Relaxed structures from a DFT study of interstitial H at the Σ3 (112)[1-10] symmetric tilt grain boundary in fluorite CoSi2

They can include metastable forms and reference structures, such as a clean host or a free molecule. Learned potentials proposed many of the starting structures, and made any amorphous part.

A slab (Co66HSi132), relaxed in r2SCAN with the first 27 atoms held:
199
Lattice="11.276 0 0 0 9.2068 0 0 0 36.63" pbc="T T F"
Si 0.942 2.056 15.955
Si 4.701 2.056 15.955
Si 8.459 2.056 15.955
Co 0.942 4.343 16.138
Co 4.701 4.343 16.138
Co 8.459 4.343 16.138
Si 0.942 6.712 16.061
Si 4.701 6.712 16.061
Si 8.459 6.712 16.061
Si 2.821 5.323 17.182
Si 6.58 5.323 17.182
Si 10.339 5.323 17.182
Co 2.821 7.716 17.198
Co 6.58 7.716 17.198
Co 10.339 7.716 17.198
Si 2.821 0.9 17.333
Si 6.58 0.9 17.333
Si 10.339 0.9 17.333
Si 0.942 2.677 18.299
Si 4.701 2.677 18.299
Si 8.459 2.677 18.299
Co 0.942 4.953 18.475
Co 4.701 4.953 18.475
Co 8.459 4.953 18.475
Si 0.942 7.269 18.515
Si 4.701 7.269 18.515
Si 8.459 7.269 18.515
H 0.952 3.918 6.104
Co 6.589 4.126 6.474
Co 2.718 4.151 6.477
Co 10.459 4.15 6.479
Si 2.825 6.397 6.533
Si 10.348 6.396 6.533
Si 6.586 6.352 6.553
Si 4.675 4.909 7.4
Si 8.502 4.909 7.4
Co 4.706 7.241 7.412
Co 8.467 7.241 7.412
Co 0.949 7.271 7.414
Si 0.946 0.348 7.509
Si 4.707 0.327 7.505
Si 8.46 0.327 7.505
Si 0.95 5.005 7.509
Co 2.829 1.189 8.454
Co 6.584 1.188 8.454
Co 10.34 1.189 8.454
Si 2.833 8.088 8.479
Si 6.587 8.081 8.47
Si 10.341 8.087 8.479
Si 2.829 3.444 8.577
Si 6.581 3.444 8.57
Si 10.334 3.443 8.577
Si 0.947 1.934 9.587
Si 4.708 1.933 9.585
Si 8.462 1.933 9.585
Co 0.946 4.245 9.628
Co 4.705 4.241 9.625
Co 8.462 4.241 9.625
Si 4.704 6.532 9.574
Si 8.461 6.533 9.574
Si 0.945 6.557 9.598
Si 2.825 0.433 10.635
Si 6.583 0.43 10.633
Si 10.341 0.433 10.634
Co 2.829 7.325 10.649
Co 6.583 7.324 10.642
Co 10.338 7.325 10.649
Si 2.829 5.019 10.679
Si 6.584 5.019 10.674
Si 10.339 5.019 10.679
Si 0.946 8.1 11.719
Si 4.707 8.099 11.716
Si 8.46 8.099 11.716
Co 0.945 1.18 11.764
Co 4.704 1.182 11.763
Co 8.461 1.182 11.763
Si 0.942 3.477 11.792
Si 4.702 3.479 11.786
Si 8.458 3.479 11.786
Si 2.821 6.55 12.817
Si 6.579 6.55 12.813
Si 10.337 6.55 12.817
Si 2.825 1.944 12.857
Si 6.582 1.946 12.857
Si 10.34 1.944 12.857
Co 2.822 4.244 12.864
Co 6.581 4.245 12.864
Co 10.338 4.244 12.864
Si 0.942 0.434 13.914
Si 4.701 0.434 13.912
Si 8.459 0.434 13.912
Si 0.943 5.034 13.925
Si 4.702 5.034 13.925
Si 8.46 5.035 13.925
Co 0.942 7.328 13.888
Co 4.702 7.329 13.888
Co 8.458 7.329 13.889
Si 2.822 8.108 14.909
Si 6.581 8.108 14.91
Si 10.339 8.108 14.909
Si 2.821 3.575 15.026
Si 6.58 3.575 15.025
Si 10.338 3.574 15.026
Co 2.822 1.181 15.096
Co 6.58 1.182 15.096
Co 10.338 1.181 15.096
Co 2.821 1.869 19.336
Co 6.58 1.869 19.336
Co 10.338 1.869 19.336
Si 2.821 8.741 19.431
Si 6.58 8.741 19.431
Si 10.338 8.74 19.431
Si 2.821 4.192 19.542
Si 6.58 4.192 19.542
Si 10.338 4.192 19.542
Si 0.942 1.147 20.529
Si 4.701 1.147 20.529
Si 8.459 1.147 20.529
Si 0.942 5.733 20.593
Si 4.701 5.733 20.593
Si 8.459 5.733 20.593
Co 0.942 8.069 20.587
Co 4.7 8.069 20.587
Co 8.459 8.069 20.587
Si 2.822 2.645 21.592
Si 6.581 2.645 21.592
Si 10.339 2.645 21.592
Co 2.821 4.963 21.676
Co 6.579 4.963 21.676
Co 10.338 4.963 21.676
Si 2.821 7.269 21.681
Si 6.579 7.269 21.681
Si 10.338 7.269 21.681
Co 0.942 1.9 22.688
Co 4.701 1.9 22.688
Co 8.459 1.899 22.688
Si 0.941 4.192 22.745
Si 4.699 4.192 22.745
Si 8.458 4.192 22.745
Si 0.942 8.808 22.757
Si 4.701 8.808 22.757
Si 8.46 8.808 22.757
Si 2.82 1.142 23.799
Si 6.579 1.142 23.799
Si 10.337 1.142 23.799
Si 2.823 5.733 23.842
Si 6.582 5.733 23.842
Si 10.341 5.733 23.842
Co 2.821 8.043 23.846
Co 6.58 8.043 23.846
Co 10.338 8.043 23.846
Si 0.944 2.655 24.879
Si 4.702 2.655 24.879
Si 8.461 2.655 24.879
Co 8.462 4.95 24.911
Co 0.944 4.95 24.911
Co 4.703 4.95 24.911
Si 0.941 7.252 24.913
Si 4.7 7.252 24.913
Si 8.459 7.252 24.913
Co 2.823 1.886 25.983
Co 6.581 1.886 25.983
Co 10.34 1.886 25.983
Si 2.823 4.195 26.006
Si 6.582 4.195 26.006
Si 10.34 4.195 26.006
Si 2.821 8.789 26.012
Si 6.58 8.789 26.012
Si 10.339 8.789 26.012
Si 0.942 1.136 27.055
Si 4.701 1.136 27.055
Si 8.46 1.136 27.055
Si 0.946 5.713 27.058
Si 4.704 5.713 27.058
Si 8.463 5.713 27.058
Co 0.94 8.014 27.099
Co 4.699 8.014 27.099
Co 8.457 8.014 27.098
Si 2.825 2.678 28.142
Si 6.584 2.678 28.142
Si 10.342 2.678 28.142
Co 2.825 4.984 28.183
Co 6.584 4.984 28.183
Co 10.342 4.984 28.183
Si 2.819 7.226 28.188
Si 6.577 7.226 28.188
Si 10.336 7.226 28.188
Si 0.945 4.135 29.139
Si 4.704 4.135 29.139
Si 8.463 4.135 29.139
Si 0.949 8.848 29.146
Si 4.708 8.848 29.146
Si 8.466 8.847 29.145
Co 0.947 1.868 29.246
Co 4.705 1.868 29.246
Co 8.464 1.868 29.246
Si 2.827 1.103 30.135
Si 6.585 1.103 30.135
Si 10.344 1.103 30.135

A slab (Co66HSi132), relaxed in r2SCAN with the first 27 atoms held:
199
Lattice="11.276 0 0 0 9.2068 0 0 0 36.63" pbc="T T F"
Si 0.942 2.056 15.955
Si 4.701 2.056 15.955
Si 8.459 2.056 15.955
Co 0.942 4.343 16.138
Co 4.701 4.343 16.138
Co 8.459 4.343 16.138
Si 0.942 6.712 16.061
Si 4.701 6.712 16.061
Si 8.459 6.712 16.061
Si 2.821 5.323 17.182
Si 6.58 5.323 17.182
Si 10.339 5.323 17.182
Co 2.821 7.716 17.198
Co 6.58 7.716 17.198
Co 10.339 7.716 17.198
Si 2.821 0.9 17.333
Si 6.58 0.9 17.333
Si 10.339 0.9 17.333
Si 0.942 2.677 18.299
Si 4.701 2.677 18.299
Si 8.459 2.677 18.299
Co 0.942 4.953 18.475
Co 4.701 4.953 18.475
Co 8.459 4.953 18.475
Si 0.942 7.269 18.515
Si 4.701 7.269 18.515
Si 8.459 7.269 18.515
H 10.346 5.257 5.242
Co 2.819 4.134 6.497
Co 6.599 4.134 6.496
Co 10.346 4.162 6.453
Si 10.345 6.375 6.499
Si 2.814 6.369 6.551
Si 6.598 6.37 6.551
Si 4.708 4.939 7.425
Co 0.93 7.249 7.406
Co 8.482 7.25 7.404
Co 4.706 7.252 7.41
Si 0.953 0.319 7.51
Si 4.704 0.339 7.502
Si 8.455 0.318 7.509
Si 0.942 4.939 7.458
Si 8.474 4.939 7.458
Co 6.589 1.193 8.45
Co 10.342 1.203 8.445
Co 2.82 1.193 8.45
Si 2.824 8.085 8.469
Si 6.589 8.085 8.469
Si 10.345 8.105 8.486
Si 2.821 3.446 8.591
Si 6.582 3.446 8.591
Si 10.34 3.45 8.598
Si 0.946 1.942 9.588
Si 4.705 1.934 9.582
Si 8.463 1.941 9.589
Co 4.703 4.243 9.633
Si 0.947 6.535 9.575
Si 4.703 6.534 9.575
Si 8.459 6.535 9.574
Co 0.947 4.245 9.651
Co 8.46 4.245 9.651
Si 2.824 0.432 10.631
Si 6.583 0.432 10.631
Si 10.341 0.434 10.633
Co 2.825 7.328 10.639
Co 6.583 7.328 10.638
Co 10.341 7.33 10.637
Si 2.827 5.024 10.685
Si 6.581 5.024 10.684
Si 10.342 5.024 10.692
Si 0.947 8.099 11.714
Si 4.704 8.099 11.716
Si 8.46 8.099 11.715
Co 0.941 1.18 11.76
Co 4.704 1.181 11.758
Co 8.465 1.18 11.761
Si 0.942 3.475 11.801
Si 4.7 3.476 11.792
Si 8.458 3.475 11.8
Si 2.822 6.553 12.813
Si 6.578 6.553 12.812
Si 10.338 6.55 12.815
Si 2.823 1.944 12.856
Si 6.583 1.945 12.856
Si 10.341 1.945 12.862
Co 2.825 4.246 12.867
Co 6.577 4.246 12.867
Co 10.339 4.245 12.872
Si 0.942 0.434 13.912
Si 4.7 0.435 13.911
Si 8.459 0.434 13.912
Si 0.945 5.035 13.928
Si 4.702 5.037 13.929
Si 8.458 5.035 13.928
Co 0.942 7.329 13.885
Co 4.701 7.33 13.888
Co 8.459 7.329 13.885
Si 2.822 8.109 14.909
Si 6.581 8.109 14.909
Si 10.339 8.107 14.909
Si 2.821 3.574 15.027
Si 6.579 3.574 15.027
Si 10.338 3.573 15.03
Co 2.821 1.182 15.094
Co 6.58 1.182 15.094
Co 10.339 1.179 15.097
Co 2.822 1.869 19.336
Co 6.58 1.869 19.336
Co 10.339 1.869 19.336
Si 2.821 8.741 19.43
Si 6.58 8.741 19.431
Si 10.338 8.741 19.43
Si 2.821 4.193 19.542
Si 6.58 4.193 19.543
Si 10.338 4.193 19.543
Si 0.942 1.148 20.529
Si 4.701 1.147 20.529
Si 8.459 1.147 20.529
Si 0.942 5.734 20.593
Si 4.701 5.734 20.593
Si 8.459 5.734 20.593
Co 0.942 8.07 20.587
Co 4.7 8.07 20.587
Co 8.459 8.07 20.587
Si 2.822 2.646 21.592
Si 6.581 2.645 21.592
Si 10.339 2.645 21.592
Co 2.821 4.964 21.676
Co 6.579 4.964 21.676
Co 10.338 4.964 21.676
Si 2.821 7.27 21.682
Si 6.579 7.269 21.682
Si 10.338 7.269 21.682
Co 0.942 1.901 22.688
Co 4.701 1.901 22.688
Co 8.46 1.901 22.688
Si 0.941 4.194 22.745
Si 4.699 4.194 22.745
Si 8.458 4.194 22.745
Si 0.943 8.809 22.757
Si 4.701 8.809 22.757
Si 8.46 8.809 22.757
Si 2.82 1.143 23.8
Si 6.579 1.143 23.8
Si 10.338 1.143 23.8
Si 2.823 5.734 23.842
Si 6.582 5.734 23.842
Si 10.341 5.734 23.842
Co 2.821 8.044 23.847
Co 6.58 8.044 23.847
Co 10.338 8.044 23.847
Si 0.944 2.656 24.879
Si 4.702 2.656 24.879
Si 8.461 2.656 24.879
Co 0.944 4.951 24.911
Co 4.703 4.951 24.911
Co 8.462 4.951 24.911
Si 0.941 7.253 24.914
Si 4.7 7.253 24.914
Si 8.459 7.253 24.913
Co 2.823 1.887 25.984
Co 6.581 1.887 25.984
Co 10.34 1.887 25.984
Si 2.823 4.197 26.007
Si 6.582 4.197 26.007
Si 10.34 4.197 26.007
Si 2.821 8.79 26.012
Si 6.58 8.79 26.012
Si 10.339 8.79 26.012
Si 0.943 1.138 27.056
Si 4.701 1.138 27.056
Si 8.46 1.137 27.056
Si 0.946 5.714 27.059
Si 4.705 5.714 27.059
Si 8.463 5.714 27.058
Co 0.94 8.016 27.1
Co 4.699 8.016 27.1
Co 8.457 8.016 27.099
Si 2.825 2.679 28.142
Si 6.584 2.679 28.142
Si 10.342 2.679 28.142
Co 2.825 4.986 28.184
Co 6.584 4.986 28.184
Co 10.342 4.986 28.184
Si 2.819 7.227 28.188
Si 6.578 7.227 28.189
Si 10.336 7.227 28.189
Si 0.946 4.137 29.14
Si 4.704 4.137 29.14
Si 8.463 4.136 29.14
Si 0.949 8.85 29.146
Si 4.708 8.85 29.146
Si 8.466 8.849 29.146
Co 0.947 1.87 29.247
Co 4.706 1.87 29.247
Co 8.464 1.869 29.247
Si 2.827 1.105 30.136
Si 6.585 1.105 30.136
Si 10.344 1.105 30.136

A slab (Co66HSi132), relaxed in r2SCAN with the first 27 atoms held:
199
Lattice="11.276 0 0 0 9.2068 0 0 0 36.63" pbc="T T F"
Si 0.942 2.056 15.955
Si 4.701 2.056 15.955
Si 8.459 2.056 15.955
Co 0.942 4.343 16.138
Co 4.701 4.343 16.138
Co 8.459 4.343 16.138
Si 0.942 6.712 16.061
Si 4.701 6.712 16.061
Si 8.459 6.712 16.061
Si 2.821 5.323 17.182
Si 6.58 5.323 17.182
Si 10.339 5.323 17.182
Co 2.821 7.716 17.198
Co 6.58 7.716 17.198
Co 10.339 7.716 17.198
Si 2.821 0.9 17.333
Si 6.58 0.9 17.333
Si 10.339 0.9 17.333
Si 0.942 2.677 18.299
Si 4.701 2.677 18.299
Si 8.459 2.677 18.299
Co 0.942 4.953 18.475
Co 4.701 4.953 18.475
Co 8.459 4.953 18.475
Si 0.942 7.269 18.515
Si 4.701 7.269 18.515
Si 8.459 7.269 18.515
Co 6.59 4.118 6.499
Co 10.344 4.118 6.499
Co 2.829 4.045 6.558
Si 2.827 6.319 6.567
Si 6.586 6.359 6.557
Si 10.344 6.359 6.557
H 2.825 2.337 7.094
Si 0.943 4.921 7.437
Si 4.714 4.922 7.437
Si 8.466 4.93 7.438
Co 0.955 7.236 7.412
Co 4.699 7.236 7.411
Co 8.464 7.242 7.415
Si 0.912 0.297 7.5
Si 4.736 0.297 7.5
Si 8.462 0.327 7.501
Co 2.825 1.244 8.337
Co 6.576 1.183 8.445
Co 10.35 1.183 8.444
Si 2.827 8.112 8.455
Si 6.589 8.072 8.477
Si 10.339 8.072 8.478
Si 6.583 3.439 8.597
Si 10.338 3.439 8.597
Si 2.822 3.489 8.673
Si 0.945 1.933 9.578
Si 4.704 1.933 9.579
Si 8.463 1.923 9.583
Co 8.462 4.231 9.641
Si 0.943 6.533 9.582
Si 4.705 6.534 9.581
Si 8.462 6.525 9.582
Co 0.944 4.24 9.651
Co 4.704 4.24 9.65
Si 2.824 0.446 10.599
Si 6.583 0.428 10.631
Si 10.341 0.428 10.63
Co 6.584 7.321 10.644
Co 10.341 7.321 10.644
Co 2.825 7.351 10.627
Si 2.825 5.05 10.703
Si 6.589 5.02 10.688
Si 10.337 5.02 10.688
Co 0.952 1.181 11.747
Co 4.696 1.18 11.747
Si 0.943 8.099 11.718
Si 4.706 8.099 11.718
Si 8.462 8.094 11.721
Co 8.462 1.175 11.76
Si 0.941 3.476 11.803
Si 4.7 3.476 11.803
Si 8.459 3.469 11.799
Si 10.337 6.55 12.817
Si 2.821 6.563 12.809
Si 6.58 6.55 12.817
Si 2.823 1.947 12.855
Si 6.579 1.94 12.851
Si 10.343 1.94 12.851
Co 6.581 4.242 12.869
Co 10.338 4.242 12.87
Co 2.822 4.252 12.869
Si 0.943 0.436 13.905
Si 4.699 0.436 13.905
Si 8.459 0.433 13.912
Si 0.942 5.038 13.93
Si 4.703 5.038 13.93
Si 8.46 5.035 13.929
Co 0.942 7.331 13.887
Co 4.701 7.331 13.887
Co 8.459 7.328 13.891
Si 2.822 8.11 14.908
Si 6.58 8.109 14.909
Si 10.34 8.109 14.909
Si 2.821 3.576 15.028
Si 6.58 3.574 15.029
Si 10.338 3.574 15.029
Co 2.822 1.183 15.094
Co 6.579 1.182 15.092
Co 10.34 1.182 15.093
Co 2.821 1.868 19.336
Co 6.58 1.868 19.336
Co 10.339 1.868 19.336
Si 2.821 8.74 19.431
Si 6.58 8.739 19.431
Si 10.339 8.739 19.431
Si 2.821 4.191 19.541
Si 6.58 4.191 19.542
Si 10.338 4.191 19.541
Si 0.942 1.144 20.528
Si 4.701 1.144 20.528
Si 8.46 1.144 20.528
Si 0.942 5.731 20.594
Si 4.701 5.731 20.594
Si 8.46 5.731 20.594
Co 0.942 8.067 20.587
Co 4.7 8.067 20.587
Co 8.459 8.067 20.587
Si 2.822 2.641 21.593
Si 6.581 2.641 21.593
Si 10.34 2.641 21.593
Co 2.821 4.96 21.676
Co 6.58 4.96 21.676
Co 10.338 4.96 21.676
Si 2.821 7.265 21.681
Si 6.58 7.265 21.681
Si 10.338 7.265 21.681
Co 0.943 1.895 22.687
Co 4.701 1.895 22.687
Co 8.46 1.895 22.687
Si 0.941 4.188 22.744
Si 4.7 4.188 22.744
Si 8.458 4.188 22.744
Si 0.943 8.803 22.758
Si 4.702 8.803 22.757
Si 8.46 8.803 22.757
Si 2.821 1.136 23.799
Si 6.579 1.136 23.799
Si 10.338 1.136 23.799
Si 2.824 5.726 23.843
Si 6.583 5.726 23.843
Si 10.341 5.726 23.843
Co 2.822 8.037 23.847
Co 6.58 8.037 23.847
Co 10.339 8.037 23.847
Si 0.944 2.648 24.879
Si 4.703 2.648 24.879
Si 8.462 2.648 24.879
Co 0.945 4.943 24.911
Co 4.704 4.943 24.911
Co 8.463 4.943 24.911
Si 0.942 7.245 24.913
Si 4.701 7.245 24.913
Si 8.459 7.245 24.913
Co 2.823 1.878 25.983
Co 6.582 1.878 25.983
Co 10.341 1.878 25.983
Si 2.824 4.188 26.006
Si 6.582 4.188 26.006
Si 10.341 4.188 26.006
Si 2.822 8.781 26.013
Si 6.581 8.781 26.012
Si 10.339 8.781 26.012
Si 0.943 1.128 27.055
Si 4.702 1.128 27.055
Si 8.461 1.128 27.055
Si 0.946 5.704 27.059
Si 4.705 5.704 27.059
Si 8.464 5.704 27.059
Co 0.941 8.006 27.099
Co 4.7 8.006 27.099
Co 8.458 8.006 27.099
Si 2.826 2.669 28.142
Si 6.585 2.669 28.142
Si 10.343 2.669 28.142
Co 2.826 4.975 28.184
Co 6.585 4.975 28.184
Co 10.343 4.975 28.184
Si 2.82 7.217 28.188
Si 6.579 7.217 28.188
Si 10.337 7.217 28.188
Si 0.946 4.126 29.14
Si 4.705 4.126 29.14
Si 8.463 4.126 29.14
Si 0.95 8.839 29.146
Si 4.709 8.839 29.146
Si 8.467 8.839 29.146
Co 0.948 1.859 29.246
Co 4.706 1.859 29.246
Co 8.465 1.859 29.247
Si 2.828 1.094 30.135
Si 6.586 1.094 30.135
Si 10.345 1.094 30.135

A slab (Co66HSi132), relaxed in r2SCAN with the first 27 atoms held:
199
Lattice="11.276 0 0 0 9.2068 0 0 0 36.63" pbc="T T F"
Si 0.942 2.056 15.955
Si 4.701 2.056 15.955
Si 8.459 2.056 15.955
Co 0.942 4.343 16.138
Co 4.701 4.343 16.138
Co 8.459 4.343 16.138
Si 0.942 6.712 16.061
Si 4.701 6.712 16.061
Si 8.459 6.712 16.061
Si 2.821 5.323 17.182
Si 6.58 5.323 17.182
Si 10.339 5.323 17.182
Co 2.821 7.716 17.198
Co 6.58 7.716 17.198
Co 10.339 7.716 17.198
Si 2.821 0.9 17.333
Si 6.58 0.9 17.333
Si 10.339 0.9 17.333
Si 0.942 2.677 18.299
Si 4.701 2.677 18.299
Si 8.459 2.677 18.299
Co 0.942 4.953 18.475
Co 4.701 4.953 18.475
Co 8.459 4.953 18.475
Si 0.942 7.269 18.515
Si 4.701 7.269 18.515
Si 8.459 7.269 18.515
Co 2.831 4.144 6.495
Co 6.589 4.144 6.495
Co 10.348 4.144 6.496
Si 2.828 6.38 6.548
Si 6.586 6.38 6.548
Si 10.345 6.38 6.548
Si 0.95 4.952 7.436
Si 4.709 4.952 7.436
Si 8.468 4.952 7.436
Co 0.948 7.265 7.412
Co 4.707 7.265 7.412
Co 8.466 7.265 7.412
Si 0.945 0.351 7.507
Si 4.704 0.351 7.507
Si 8.463 0.351 7.507
Co 2.825 1.198 8.454
Co 6.584 1.198 8.455
Co 10.343 1.198 8.455
Si 2.828 8.098 8.473
Si 6.586 8.098 8.473
Si 10.345 8.098 8.473
Si 2.823 3.449 8.587
Si 6.581 3.449 8.587
Si 10.34 3.449 8.587
Si 0.946 1.939 9.59
Si 4.705 1.939 9.59
Si 8.464 1.939 9.59
Co 0.945 4.247 9.636
Co 4.704 4.247 9.636
Co 8.463 4.247 9.636
Si 0.945 6.539 9.575
Si 4.703 6.539 9.575
Si 8.462 6.539 9.575
Si 2.824 0.436 10.634
Si 6.582 0.436 10.634
Si 10.341 0.436 10.634
Co 2.825 7.329 10.638
Co 6.583 7.329 10.638
Co 10.342 7.329 10.638
Si 2.825 5.027 10.681
Si 6.584 5.027 10.681
Si 10.343 5.027 10.681
Si 0.946 8.101 11.716
Si 4.704 8.101 11.716
Si 8.463 8.101 11.716
Co 0.945 1.182 11.765
Co 4.703 1.182 11.765
Co 8.462 1.182 11.765
Si 0.942 3.477 11.793
Si 4.7 3.477 11.793
Si 8.459 3.477 11.793
Si 2.821 6.554 12.812
Si 6.579 6.554 12.812
Si 10.338 6.554 12.812
Si 2.824 1.946 12.858
Si 6.582 1.946 12.858
Si 10.341 1.946 12.858
Co 2.822 4.247 12.864
Co 6.58 4.247 12.864
Co 10.339 4.247 12.864
Si 0.942 0.435 13.913
Si 4.7 0.435 13.913
Si 8.459 0.435 13.914
Si 0.943 5.037 13.927
Si 4.702 5.037 13.927
Si 8.46 5.037 13.927
Co 0.942 7.33 13.887
Co 4.7 7.33 13.887
Co 8.459 7.33 13.887
Si 2.822 8.109 14.909
Si 6.581 8.109 14.909
Si 10.339 8.109 14.909
Si 2.821 3.575 15.025
Si 6.58 3.575 15.025
Si 10.338 3.575 15.026
Co 2.822 1.182 15.096
Co 6.58 1.182 15.096
Co 10.339 1.182 15.096
Co 2.821 1.87 19.336
Co 6.58 1.869 19.336
Co 10.339 1.869 19.336
Si 2.821 8.742 19.432
Si 6.581 8.741 19.431
Si 10.338 8.741 19.43
Si 2.821 4.193 19.542
Si 6.58 4.193 19.544
Si 10.339 4.193 19.543
Si 0.942 1.148 20.529
Si 4.7 1.148 20.529
Si 8.459 1.147 20.528
Si 0.942 5.734 20.594
Si 4.701 5.734 20.594
Si 8.459 5.733 20.595
Co 0.941 8.07 20.586
Co 4.701 8.07 20.586
Co 8.459 8.069 20.587
Si 2.822 2.648 21.593
Si 6.581 2.646 21.592
Si 10.34 2.646 21.592
Co 2.821 4.965 21.676
Co 6.578 4.963 21.678
Co 10.339 4.963 21.678
Si 2.821 7.271 21.68
Si 6.579 7.268 21.682
Si 10.338 7.268 21.682
Co 0.942 1.903 22.688
Co 4.701 1.903 22.688
Co 8.46 1.9 22.685
Si 8.458 4.193 22.746
Si 0.942 4.198 22.753
Si 4.698 4.198 22.753
Si 0.942 8.813 22.754
Si 4.701 8.813 22.754
Si 8.46 8.808 22.757
Si 6.579 1.143 23.798
Si 10.337 1.143 23.798
Si 2.82 1.155 23.806
Si 2.823 5.737 23.84
Si 6.578 5.731 23.846
Si 10.344 5.731 23.846
Co 6.578 8.043 23.846
Co 10.34 8.043 23.847
Co 2.821 8.051 23.843
Si 0.942 2.66 24.877
Si 4.704 2.66 24.877
Si 8.461 2.653 24.876
Co 8.461 4.949 24.913
Co 0.95 4.955 24.923
Co 4.697 4.955 24.923
Si 8.459 7.25 24.909
Si 0.943 7.256 24.914
Si 4.698 7.256 24.912
Co 2.822 1.915 25.997
Co 6.58 1.887 25.983
Co 10.341 1.887 25.983
Si 2.823 4.217 26.032
Si 6.582 4.199 26.01
Si 10.34 4.199 26.009
Si 2.821 8.824 25.984
Si 6.577 8.791 26.009
Si 10.342 8.79 26.009
Si 0.943 1.142 27.058
Si 4.701 1.142 27.058
Si 8.46 1.136 27.051
Si 0.945 5.716 27.062
Si 4.705 5.716 27.062
Si 8.462 5.71 27.061
Co 0.952 8.013 27.105
Co 4.686 8.013 27.103
Co 8.457 8.015 27.092
Si 6.59 2.671 28.138
Si 10.336 2.671 28.138
Si 2.82 7.285 28.131
Si 2.825 2.704 28.158
Co 6.578 4.986 28.192
Co 10.347 4.987 28.191
Si 6.583 7.233 28.187
Si 10.329 7.233 28.187
Co 2.825 5.026 28.28
Si 0.913 4.115 29.148
Si 4.736 4.114 29.149
Si 8.462 4.138 29.144
Si 0.934 8.856 29.149
Si 4.724 8.855 29.148
Si 8.467 8.852 29.14
Co 0.949 1.874 29.248
Co 4.704 1.872 29.249
Co 8.464 1.869 29.244
H 2.827 6.16 29.4
Si 2.827 1.089 30.129
Si 6.587 1.122 30.153
Si 10.343 1.122 30.154
